Relaxed point defects in LaAsBa4S4 (I4/m)

Each is one defect in a periodic cell, named by the atoms that it adds and removes. Nearby atoms may have rearranged, and its site needn't be the most stable one. Unless it was free, the lattice is the bulk crystal's, which may come from another functional.

One S vacancy (As6Ba24La6S23, net moment 1 μB), relaxed in r2SCAN+rVV10:
59
Lattice="0 -10.0659 0 10.0659 0 0 0 0 18.9322" pbc="T T T"
La 9.882 -9.994 0
S 7.155 -9.105 0
Ba 4.031 -8.033 0
S 0.939 -7.214 0
Ba 8.054 -6.014 0
As 5.005 -5.038 0
Ba 1.963 -4.131 0
S 9.14 -2.837 0
Ba 6.13 -2.056 0
S 4.074 -7.904 3.141
S 7.882 -5.982 3.149
S 2.183 -4.062 3.136
S 5.979 -2.175 3.139
As 0.019 -0.002 3.083
Ba 7.022 -9.061 3.185
Ba 0.993 -7.028 3.169
La 5.034 -5.033 3.177
Ba 9.08 -3.036 3.169
Ba 3.045 -0.999 3.217
La 10.063 -10.063 6.333
S 7.232 -9.118 6.311
Ba 4.039 -8.067 6.319
S 0.952 -7.222 6.309
Ba 8.073 -6.024 6.316
As 5.033 -5.034 6.295
Ba 1.996 -4.045 6.317
S 9.121 -2.84 6.309
Ba 6.039 -2 6.318
S 2.856 -0.954 6.296
Ba 7.031 -9.067 9.466
S 4.087 -7.883 9.466
Ba 1 -7.025 9.466
S 7.883 -5.983 9.466
La 5.037 -5.032 9.466
S 2.189 -4.079 9.466
Ba 9.075 -3.04 9.466
S 5.988 -2.185 9.466
Ba 3.045 -0.998 9.466
As 0.012 -0.001 9.466
La 10.063 -10.063 12.599
S 7.232 -9.118 12.621
Ba 4.039 -8.067 12.613
S 0.952 -7.222 12.623
Ba 8.073 -6.024 12.617
As 5.033 -5.034 12.637
Ba 1.996 -4.045 12.615
S 9.121 -2.84 12.623
Ba 6.039 -2 12.615
S 2.856 -0.954 12.636
Ba 7.022 -9.061 15.747
Ba 3.045 -0.999 15.715
S 4.074 -7.904 15.791
Ba 0.993 -7.028 15.763
S 7.882 -5.982 15.783
La 5.034 -5.033 15.755
S 2.183 -4.062 15.797
Ba 9.08 -3.036 15.763
S 5.979 -2.175 15.793
As 0.019 -0.002 15.849
